Relaxed structures: amorphous Al0.8Ba0.2O0.85N0.37 on GaN

The learned potential PET-MAD made the insulator by melting and quenching. DFT then relaxed each cell, the stacks only partly.

A cell of the glass alone (Al44Ba11N20O47), relaxed in r2SCAN:
122
Lattice="12.3012 -0.1262 -0.1455 -0.1262 12.1018 -0.0834 -0.1455 -0.0834 12.2758" pbc="T T T"
O 4.828 6.925 0.085
Al 3.679 5.636 0.21
Al 8.294 9.164 0.189
Al 4.743 2.485 0.422
Al 6.505 7.19 0.396
N 10.006 8.729 0.668
O 7.374 5.744 0.835
O 8.822 3.46 1.135
O 6.091 3.054 1.304
Al 2.816 -0.032 1.372
Ba 9.97 5.949 1.441
N 7.007 8.654 1.384
Ba 6.031 11.182 1.421
O 3.905 1.404 1.549
Al 9.426 1.755 1.533
Al 7.289 4.236 1.687
O 3.469 10.547 1.726
O 3.206 5.34 1.924
Ba 1.662 3.151 2.011
N 1.279 0.399 2.305
Al 10.526 9.436 2.281
O 10.683 11.277 2.388
O 8.294 0.712 2.496
O 10.877 1.87 2.599
O 11.798 8.404 2.942
Al 11.931 0.489 2.983
Al 7.722 8.381 3.022
N 2.824 7.947 3.163
Al 9.046 11.527 3.187
Al 3.528 6.294 3.342
Al 3.382 9.716 3.254
O 7.328 4.445 3.44
O 8.586 6.849 3.434
N 8.982 9.661 3.437
Ba 5.624 2.241 3.692
Al 1.13 8.522 3.808
Al 1.686 12.05 4.023
O 5.148 5.75 4.144
Al 7.051 6.081 4.176
O 6.434 7.888 4.152
N 4.892 10.305 4.158
N 1.861 10.2 4.316
O 3.367 0.642 4.555
N 0.209 0.607 4.911
O 2.837 5.503 4.999
Al 5.199 8.766 5.021
O 8.965 11.794 4.974
Ba 10.548 7.31 5.172
Al 9.382 10.087 5.221
O 0.763 7.502 5.256
Al 4.421 11.681 5.286
Al 4.5 5.087 5.633
O 11.051 9.907 5.615
Ba 10.082 1.882 5.658
O 5.812 0.742 5.902
O 4.71 3.393 5.922
O 7.459 6.326 5.96
Al 2.154 6.851 6.043
Al 12.028 11.341 6.009
Al 2.319 9.878 6.082
N 3.484 8.198 6.28
O 8.737 8.974 6.413
Ba 1.972 3.198 6.647
O 6.018 9.023 6.628
Al 5.105 1.986 6.945
Al 7.416 7.944 6.874
N 3.743 10.852 6.861
O 1.024 10.59 7.039
O 5.051 5.795 7.181
O 11.158 0.083 7.343
O 3.506 1.507 7.409
O 7.529 3.967 7.522
Al 6.859 5.52 7.475
Al 4.458 9.309 7.502
Ba 7.463 11.419 7.624
N 2.193 6.141 7.735
Al 3.825 6.919 7.95
Al 3.22 -0.039 8.132
O 9.032 1.673 8.122
O 6.073 1.88 8.436
N 7.268 6.971 8.501
Ba 11.459 9.703 8.633
Al 7.694 2.716 8.7
Al 10.474 0.857 8.808
N 4.435 8.298 9.038
Al 1.586 5.32 9.236
O 7.474 9.37 9.155
O 1.901 0.297 9.271
N 1.97 3.501 9.263
O 4.24 11.921 9.426
Al 6.151 8.189 9.534
Al 1.188 1.885 9.632
N 12.104 5.189 9.65
Al 8.401 7.895 9.645
N 11.693 1.893 9.65
O 9.817 11.584 9.745
Al 5.726 0.933 9.924
N 10.086 7.63 10.042
O 7.225 0.174 10.124
Al 10.639 5.936 10.328
O 7.623 3.071 10.381
Al 11.635 3.511 10.49
Al 3.16 0.473 10.769
O 10.018 4.328 11.023
Al 8.664 -0.099 11.076
Al 2.203 3.617 11.133
N 2.305 5.822 11.073
O 7.182 7.851 11.128
O -0.029 9.507 11.245
O 4.764 1.37 11.312
O 2.038 1.796 11.279
Al 8.858 2.998 11.569
Al 0.595 5.625 11.6
Al 11.015 8.285 11.589
Ba 2.606 8.825 11.779
Ba 11.975 -0.103 11.866
O 11.621 6.604 11.945
O 2.465 11.446 11.861
N 9.44 1.294 12.025
O 3.677 3.785 12.138
N 0.505 3.868 12.106
O 7.995 10.742 12.085

A cell of the glass alone (Al44Ba11N20O47), relaxed in r2SCAN:
122
Lattice="12.0013 0.2144 0.0526 0.2144 11.9928 0.0424 0.0526 0.0424 12.3984" pbc="T T T"
O 5.193 10.797 0.195
O 10.029 8.798 0.267
O 3.12 6.024 0.514
O 3.855 1.263 0.733
O 5.356 8.045 0.708
Al 10.81 7.274 0.919
Al 6.154 9.635 1.019
Al 8.177 1.353 1.058
O 8.943 2.978 1.304
N 9.506 5.973 1.274
Al 3.732 7.517 1.349
N 2.603 8.971 1.441
O 6.44 1.501 1.462
O 6.753 4.882 1.464
Al 1.091 8.033 1.454
Ba 4.06 4.077 1.958
Al 8.509 4.621 1.98
Al 3.835 0.592 2.308
O 8.422 0.294 2.444
N 11.606 7.996 2.446
O 6.622 9.63 2.66
Ba 9.421 9.693 2.805
O 4.171 6.703 2.894
Al 6.823 0.846 3.149
N 2.404 0.755 3.325
Ba 6.707 6.928 3.293
N 5.116 0.161 3.625
O 8.315 4.556 3.772
Ba 1.961 10.218 3.942
Al 5.985 10.45 4.097
O 1.887 7.725 4.25
Al 12.053 7.985 4.176
O 7.328 1.931 4.389
Al 3.287 6.743 4.395
O 5.529 4.256 4.623
O 11.349 9.636 4.58
Al 3.485 0.729 4.764
Ba 10.338 2.035 4.833
Al 7.178 3.62 4.771
O 2.723 5.007 4.766
O 8.436 8.148 4.899
O 4.82 9.443 4.867
O 7.388 10.824 5.104
N 11.77 6.763 5.434
Al 4.08 4.061 5.56
O 3.854 2.18 5.721
Al 1.083 5.293 5.694
O 4.37 6.951 5.848
O 0.122 3.847 5.939
Ba 9.503 5.961 5.864
Al 8.021 9.421 6.026
O 11.861 11.968 5.985
O 2.951 11.633 6.108
Al 11.17 10.302 6.189
O 7.817 3.574 6.408
Al 5.078 8.624 6.377
Al 1.09 0.108 6.813
Ba 6.434 0.905 6.822
O 9.446 10.175 6.943
Al 0.242 7.409 6.965
N 1.762 6.211 7.23
N 6.734 8.835 7.222
N 0.324 9.189 7.161
Al 3.061 2.48 7.348
O 10.295 2.54 7.329
O 3.761 4.103 7.281
N 1.323 1.81 7.439
Al 3.404 6.938 7.401
Al 11.927 3.221 7.541
N 3.683 8.832 7.639
Al 3.421 10.643 7.639
Al 8.743 3.183 7.869
O 5.065 11.158 8.016
N 11.287 6.82 8.395
O 9.104 4.763 8.527
Al 6.322 10.015 8.591
N 1.867 11.259 8.568
Al 0.413 10.045 8.724
O 7.773 2.071 8.824
Al 0.913 5.675 8.756
O 4.41 6.681 8.846
Al 9.326 10.46 8.768
O 3.497 1.803 8.904
Ba 7.241 6.605 8.908
Al 1.904 1.042 9.092
N 0.125 4.014 9.079
O 10.898 11.218 9.095
Al 10.543 5.33 9.343
Al 4.141 8.378 9.42
N 7.679 11.158 9.38
O 9.41 9 9.828
Al 10.787 7.843 9.85
Ba 3.912 4.316 10.019
Al 7.559 0.92 10.134
O 12.188 9.031 10.11
O 1.787 6.208 10.218
N 5.693 9.113 10.191
O 1.056 1.445 10.542
O 2.894 8.707 10.603
Al 0.428 3.124 10.739
N 10.371 6.358 10.817
Al 1.415 7.861 10.856
O 5.973 0.623 10.974
Al 6.369 10.778 11.091
O 5.62 5.894 11.204
Ba 10.949 0.286 11.3
O 10.848 2.994 11.395
O 8.173 4.462 11.482
N 7.783 7.353 11.488
Al 6.038 7.595 11.507
Al 8.744 8.855 11.561
N 8.576 1.344 11.651
O 1.552 3.98 11.779
Al 9.222 3.08 11.873
Al 8.986 6.074 11.916
O 5.462 3.295 11.955
Al 1.681 5.67 12.029
Ba 2.921 10.901 11.965
Al 6.516 4.687 12.136
O 7.573 10.041 12.246
Al 5.461 1.593 12.379
N 0.639 7.133 12.382

A cell of the glass alone (Al44Ba11N20O47), relaxed in r2SCAN:
122
Lattice="12.0474 -0.2304 0.01 -0.2304 12.3591 -0.1291 0.01 -0.1291 12.313" pbc="T T T"
N 9.287 11.973 -0.004
O 0.867 2.433 0.121
Al 5.092 6.801 0.092
O 0.345 7.831 0.156
N 0.334 11.104 0.164
Ba 3.495 2.852 0.288
Ba 9.102 7.493 0.335
Al 7.678 3.131 0.559
N 8.904 4.377 0.815
O 7.251 9.939 0.827
Al 10.964 11.645 0.976
O 4.92 11.425 1.319
Al 6.507 0.369 1.449
Al 10.726 4.677 1.511
Al 8.521 11.156 1.601
N 7.042 2.009 1.724
O 4.467 7.056 1.698
Al 0.652 2.402 1.861
O 7.281 6.589 2.187
Al 6.046 10.283 2.152
O 11.82 0.631 2.251
Ba 2.252 11.99 2.296
Al 8.423 5.287 2.421
Ba 1.836 7.071 2.367
O 2.33 2.195 2.453
N 11.747 3.568 2.475
N 10.04 10.954 2.525
N 10.099 6.053 2.615
N 7.085 11.692 2.738
Al 5.776 7.121 2.857
O 5.681 8.938 3.158
Al 7.83 2.305 3.361
Al 10.6 0.218 3.565
O 7.963 4.03 3.562
O 9.583 1.757 3.762
Al 11.008 3.084 4.036
O 6.491 1.595 4.35
Al 10.74 6.2 4.341
Al 6.168 12.116 4.34
O 5.515 6.296 4.374
O 0.232 7.318 4.432
N 4.489 11.252 4.399
Al 4.665 9.456 4.594
Ba 2.754 3.157 4.72
O 3.412 8.157 4.714
Ba 10.808 9.534 4.79
O 1.929 0.068 4.946
O 10.64 4.513 5.145
O 11.138 -0.204 5.19
N 0.272 2.665 5.169
O 9.646 7.186 5.41
Al 4.695 7.205 5.595
Al 3.254 12.079 5.588
Ba 7.509 5.193 5.742
Al 0.545 0.926 5.773
O 5.575 8.708 5.947
Al 5.816 1.608 6.008
O 4.1 1.347 6.079
O 6.713 0.042 6.252
Al 11.661 3.65 6.448
O 5.982 3.187 6.633
Ba 1.657 7.442 6.712
O 4.178 6.14 6.86
Al 9.557 7.54 7.117
O 3.175 11.331 7.172
Ba 9.088 0.845 7.463
N 0.554 5.057 7.479
O 9.722 9.261 7.501
N 0.946 0.981 7.566
O 10.806 2.652 7.602
O 8.458 6.444 7.849
O 0.394 10.238 7.872
O 11.176 7.303 7.963
Ba 5.667 10.172 7.956
O 8.229 3.437 8.218
Al 6.515 3.223 8.28
Al 4.544 5.337 8.338
Al 2.258 10.365 8.319
Al 11.103 9.008 8.613
Al 0.201 11.988 8.566
Al 11.896 1.817 8.653
Al 11.453 5.725 8.685
N 3.302 8.975 8.698
Ba 3.265 1.408 8.817
Al 8.386 5.075 8.941
Al 1.472 4.669 9.014
N 6.156 4.883 8.968
O 5.9 1.739 9.07
N 3.225 4.679 9.344
O 10.13 4.994 9.526
O 1.661 11.599 9.534
N 11.247 0.354 9.61
O 0.701 3.213 9.78
O 0.73 6.127 9.872
N 8.375 0.477 10.024
O 11.272 8.939 10.324
O 7.484 9.932 10.396
Al 6.879 1.325 10.458
Al 3.443 8.796 10.471
Al 9.999 0.793 10.827
Al 6.381 4.617 10.783
O 8.094 5.162 10.753
Al 3.436 5.482 10.998
Al 7.984 11.451 11.032
O 10.231 2.537 11.176
O 3.832 7.234 11.171
O 4.858 9.819 11.229
O 6.878 2.873 11.319
Al 9.676 4.343 11.261
O 2.104 9.591 11.285
Al 1.752 11.422 11.324
Al 11.964 3.064 11.434
Al 0.603 6.154 11.645
Al 6.497 9.177 11.571
Al 0.357 9.281 11.659
O 6.442 -0.002 11.836
N 3.395 0.138 11.832
N 4.995 4.943 11.858
O 6.536 7.514 11.88
Al 4.574 11.465 11.871
N 11.336 4.745 12.056
O 2.089 5.315 12.121

A cell of the glass alone (Al44Ba11N20O47), relaxed in r2SCAN:
122
Lattice="12.0627 0.3091 0.0629 0.3091 12.323 -0.1103 0.0629 -0.1103 12.0803" pbc="T T T"
N 4.614 12.252 -0.004
N 12.237 7.555 0.099
Al 7.511 6.256 0.223
Al 6.355 9.107 0.236
O 7.094 10.717 0.222
O 1.565 4.718 0.346
O 3.266 6.983 0.326
Ba 3.233 9.745 0.314
Al 0.924 11.807 0.483
O 2.746 2.043 0.584
N 9.849 8.787 0.585
Al 11.608 9.275 0.555
O 5.933 5.68 0.683
N 9.311 2.792 0.829
O 10.991 5.279 0.771
Al 1.658 6.457 0.778
O 11.088 0.445 0.923
Al 11 2.191 1.011
Al 9.345 4.606 0.97
Al 10.443 7.032 1.105
Al 1.448 3.057 1.233
Al 4.77 6.814 1.338
Ba 8.736 12.427 1.318
Al 3.527 0.673 1.648
N 5.479 8.48 1.674
N 8.755 6.136 1.83
N 2.314 11.866 1.764
O 12.191 9.647 2.188
N 12.032 2.648 2.448
O 1.591 6.85 2.549
O 4.242 6.001 2.84
O 10.893 7.247 2.859
Ba 8.234 8.918 2.939
N 4.25 1.785 2.952
N 1.897 3.974 3.029
Al 0.26 7.856 3.133
Al 12.108 4.205 3.37
Al 2.636 5.624 3.384
O 7.047 0.419 3.639
Al 9.691 6.109 3.59
Al 11.509 10.539 3.638
O 9.821 10.846 3.606
Al 2.162 11.763 3.592
O 0.327 11.717 3.784
Al 12.024 1.484 3.911
Al 2.826 2.555 3.882
Al 5.609 1.236 4.043
Ba 4.156 8.511 4.232
O 1.699 1.237 4.307
N 10.761 4.819 4.364
Ba 6.365 5.297 4.362
O 8.517 6.866 4.599
O 12.1 9.138 4.619
N 3.093 10.724 4.693
O 2.521 6.159 5.025
O 10.818 1.956 5.051
O 6.134 2.629 5.341
O 4.569 0.664 5.439
Ba 8.782 0.244 5.527
O 3.293 3.37 5.505
Al 10.409 3.55 5.658
O 5.801 7.303 5.841
Al 3.929 11.636 5.925
Al 4.549 2.274 6.185
O 8.752 3.431 6.284
Al 2.717 4.966 6.283
Ba 0.962 7.894 6.743
Al 7.02 3.018 6.922
Ba 8.162 7.069 7.098
O 1.276 5.243 7.246
Al 4.744 7.236 7.208
O 4.066 5.528 7.252
O 11.125 3.578 7.397
O 6.571 4.623 7.377
N 3.402 8.361 7.472
O 8.937 11.066 7.664
N 4.19 11.449 7.679
N 4.921 2.167 7.887
O 7.96 2.081 8.129
Al 9.363 3.483 8.1
Al 0.426 4.114 8.271
Al 3.525 9.911 8.318
O 9.141 5.207 8.398
O 6.892 9.003 8.445
Al 5.289 4.943 8.506
Al 4.779 0.458 8.677
O 1.722 2.979 8.718
Al 7.649 10.511 8.754
O 5.54 6.791 8.877
Al 3.502 2.846 9.032
O 11.77 11.022 9.002
Al 10.041 11.145 9.096
O 0.462 8.08 9.411
N 6.645 11.977 9.45
Al 7.701 1.012 9.573
Ba 11.901 1.375 9.562
Ba 2.843 6.432 9.742
O 2.54 9.895 9.742
O 9.857 3.168 9.815
N 4.284 4.273 9.832
Al 6.27 8.135 9.818
O 9.311 0.357 9.903
O 3.632 1.263 9.871
N 11.82 5.321 9.936
Al 0.819 9.764 9.903
O 9.015 9.933 9.946
Al 9.751 5.341 10.004
O 9.961 7.197 10.224
Al 11.721 7.168 10.4
O 5.419 9.467 10.768
O 7.309 2.057 10.916
Al 9.057 8.532 11.055
Al 5.99 11.316 11.144
O 1.4 -0.015 11.193
Al 8.727 3.018 11.192
Al 2.971 0.668 11.335
N 7.378 7.745 11.295
N 8.572 4.881 11.389
Al 12.176 4.591 11.581
O 0.528 10.061 11.678
O 0.185 2.565 11.879
Ba 5.229 3.231 12.004

A cell of the glass alone (Al44Ba11N20O47), relaxed in r2SCAN:
122
Lattice="12.0549 0.1991 0.3596 0.1991 11.8803 -0.0438 0.3596 -0.0438 12.2759" pbc="T T T"
N 7.384 0.482 0.285
O 6.821 9.215 0.316
Al 11.719 7.425 0.461
Al 5.795 6.335 0.831
O 2.878 11.665 0.81
Al 1.173 0.545 1.126
O 7.5 5.794 1.082
O 10.935 6.014 1.144
Al 3.462 10.021 1.105
N 5.088 4.518 1.191
O 9.373 10.114 1.195
Al 10.679 11.275 1.188
Ba 4.875 1.094 1.718
Al 8.08 1.257 1.827
O 4.993 10.508 1.801
Al 6.874 4.324 1.899
N 8.073 3.052 2.027
N 5.299 7.542 2.039
O 12.01 8.285 1.969
Al 6.06 9.181 2.026
N 12.267 11.281 2.102
O 9.855 0.821 2.227
Al 0.786 9.411 2.36
Ba 9.078 7.839 2.459
O 0.751 1.56 2.611
N 2.635 9.187 2.62
Ba 0.627 5.593 2.812
Al 4.334 4.476 2.927
Al 3.794 7.603 3.041
Al 11.325 0.698 3.247
O 3.274 5.864 3.227
O 7.137 0.678 3.26
O 3.936 2.863 3.55
O 6.067 4.586 3.62
N 6.983 9.595 3.582
Al 6.58 11.279 4.135
O 11.88 9.715 4.236
Al 3.476 10.081 4.229
Al 0.826 1.968 4.356
O 0.256 3.592 4.433
N 4.64 11.668 4.518
O 7.451 6.956 4.568
Ba 8.035 2.706 4.689
N 4.338 8.398 4.68
Al 3.78 1.631 4.815
Al 6.267 8.462 4.806
Al 6.422 5.578 4.97
Al 0.393 10.762 5.031
N 11.524 0.787 5.092
O 10.157 5.398 5.162
O 0.327 7.051 5.198
O 2.089 10.554 5.252
O 2.154 1.771 5.434
O 9.61 8.225 5.447
Al 11.327 8.603 5.481
Al 8.9 6.41 5.724
O 6.941 11.619 5.95
Al 11.246 4.351 6.038
O 7.595 5.079 6.206
O 5.308 6.17 6.172
Al 3.98 7.396 6.196
O 4.711 1.835 6.346
Al 5.053 0.097 6.357
O 8.855 1.154 6.596
Al 10.574 1.345 6.631
Al 0.938 6.382 6.657
N 6.611 8.571 6.672
O 11.674 9.907 6.666
O 2.678 6.258 6.759
Al 8.451 8.789 6.789
O 10.512 3.053 6.898
Al 6.763 6.685 7.27
Al 8.059 11.887 7.34
O 12.24 5.003 7.37
O 8.611 7.079 7.406
Ba 2.895 3.362 7.601
N 3.84 8.412 7.704
O 4.831 11.016 7.698
N 8.955 10.233 7.763
Ba 2.255 10.581 7.848
O 11.19 0.367 7.951
Al 5.425 9.286 7.987
Al 10.756 10.605 8.003
N 0.663 6.943 8.379
Al 2.676 7.275 8.523
Ba 8.379 3.48 8.662
O 6.531 6.085 8.841
Al 11.88 5.462 9.142
N 7.339 0.374 9.153
O 11.596 9.975 9.401
Al 7.861 10.395 9.37
O 2.594 1.692 9.597
N 6.375 9.341 9.64
O 10.248 5.181 9.68
O 1.017 4.465 9.806
O 2.006 8.681 9.797
N 3.513 6.373 9.945
Al 12.359 8.429 9.943
Al 5.321 5.886 10.057
Ba 4.828 0.064 10.259
Ba 11.868 1.495 10.258
Ba 8.742 7.168 10.279
O 5.532 4.226 10.502
O 9.4 2.053 10.571
N 9.029 10.509 10.735
Al 8.368 0.652 10.78
Al 2.191 5.335 10.786
Al 2.974 7.9 11.074
Al 10.742 10.022 11.051
Al 2.64 2.297 11.254
Al 5.851 8.715 11.322
O 6.052 6.888 11.405
N 11.241 8.27 11.37
O 2.917 4.046 11.708
O 4.318 2.031 11.845
O 1.703 6.75 11.805
N 4.123 9.06 11.814
O 11.466 11.435 11.795
Al 4.715 3.749 11.937
O 1.258 1.657 12.108
Ba 10.099 4.015 12.471
Al 8.348 10.526 12.457

A cell of the glass alone (Al44Ba11N20O47), relaxed in r2SCAN:
122
Lattice="12.1765 -0.2656 -0.0249 -0.2656 12.3053 0.0442 -0.0249 0.0442 11.7044" pbc="T T T"
O 11.809 0.48 -0.002
N 2.401 0.879 0.109
Al 6.582 2.526 0.132
Al 2.336 4.482 0.156
O 8.533 8.449 0.194
Al 10.174 9.148 0.212
O 0.918 3.461 0.327
O 0.918 10.235 0.318
O 4.075 4.077 0.359
Al 8.022 6.762 0.402
Al 0.862 11.967 0.656
Al 2.246 7.32 0.926
Al 3.926 0.713 1.377
O 2.057 5.622 1.396
Al 5.581 10.46 1.546
O 0.586 7.667 1.597
N 6.663 3.502 1.716
N 3.642 8.26 1.657
Al 0.226 9.362 1.826
O 10.715 9.57 1.836
Al 4.784 3.507 1.926
N 8.116 6.372 2.185
N 4.015 11.271 2.185
Ba 10.127 -0.093 2.421
O 0.701 12.258 2.377
N 3.816 2.097 2.547
Al 2.928 9.65 2.611
N 6.401 9.284 2.662
Ba 1.014 2.49 2.762
O 9.73 2.526 2.804
Al 8.013 2.744 2.832
Al 6.859 5.188 2.893
Al 4.884 8.163 3.012
Al 7.38 7.733 3.186
N 1.239 9.647 3.308
O 4.691 4.402 3.531
N 5.831 6.716 3.657
O 7.396 1.431 3.856
Ba 0.86 6.698 3.905
Al 1.136 11.373 3.878
O 3.975 9.332 4.111
Al 4.265 11.195 4.118
Al 3.921 2.857 4.186
O 7.51 4.007 4.185
Al 7.054 10.182 4.192
O 8.437 11.291 4.364
O 11.751 11.361 4.643
O 2.381 3.352 4.701
Al 4.662 5.789 4.739
O 7.917 8.604 4.672
O 2.679 11.75 4.752
Al 6.718 2.61 5.043
N 5.838 11.379 4.962
O 2.968 6.235 5.079
O 0.128 2.074 5.247
Ba 10.375 9.243 5.159
Al 7.626 0.117 5.332
O 5.055 2.474 5.419
Ba 10.013 3.088 5.471
Al 11.896 0.235 5.854
Al 1.322 3.095 6.03
O 10.252 0.62 6.299
O 7.588 1.805 6.322
N 0.591 4.759 6.364
O 5.319 5.815 6.386
Al 2.199 5.67 6.609
O 11.587 7.11 6.588
Ba 2.832 9.322 6.807
Ba 6.819 7.883 6.942
Ba 4.57 0.556 7.057
O 7.641 11.588 7.093
O 0.53 12.096 7.169
O 2.009 2.138 7.357
O 3.186 4.362 7.45
Al 11.644 5.412 7.43
Al 9.321 11.916 7.599
N 10.238 10.331 7.693
Al 4.316 5.7 7.806
O 9.993 4.856 7.856
N 2.89 6.892 7.887
O 5.069 9.988 7.853
Al 11.678 7.699 8.306
Al -0.222 10.861 8.274
Al 6.543 10.84 8.358
Al 1.431 0.807 8.519
O 7.524 5.922 8.516
Al 2.411 3.346 8.719
O 9.858 7.718 8.712
Ba 8.136 2.382 8.837
N 0.607 9.353 8.779
Al 9.21 6.056 8.944
Al 9.351 9.438 9.021
O 3.017 0.213 9.089
O 9.827 0.551 9.068
N 0.073 6.341 9.063
O 6.377 0.056 9.178
N 7.524 9.521 9.201
O 5.035 5.543 9.391
Al 1.87 6.552 9.412
O 1.107 2.333 9.543
O 3.886 2.701 9.558
O -0.038 12.079 9.559
O 2.463 4.806 10.071
Al 6.787 5.56 10.058
Al 10.557 12.053 10.324
Al 4.565 4.124 10.353
Ba 4.7 8.47 10.429
Al 3.666 1.125 10.453
O 6.375 3.806 10.52
Al 0.771 9.009 10.609
O 8.827 5.773 10.738
N 2.075 7.697 10.841
N 9.641 10.519 10.761
Al 6.51 0.157 10.94
Al 7.814 9.927 10.98
O 11.33 8.198 11.128
Al 0.92 1.973 11.221
O 7.76 1.418 11.319
O 6.428 6.704 11.325
Ba 11.454 5.69 11.602
N 5.125 1.213 11.657
N 6.391 10.795 11.714
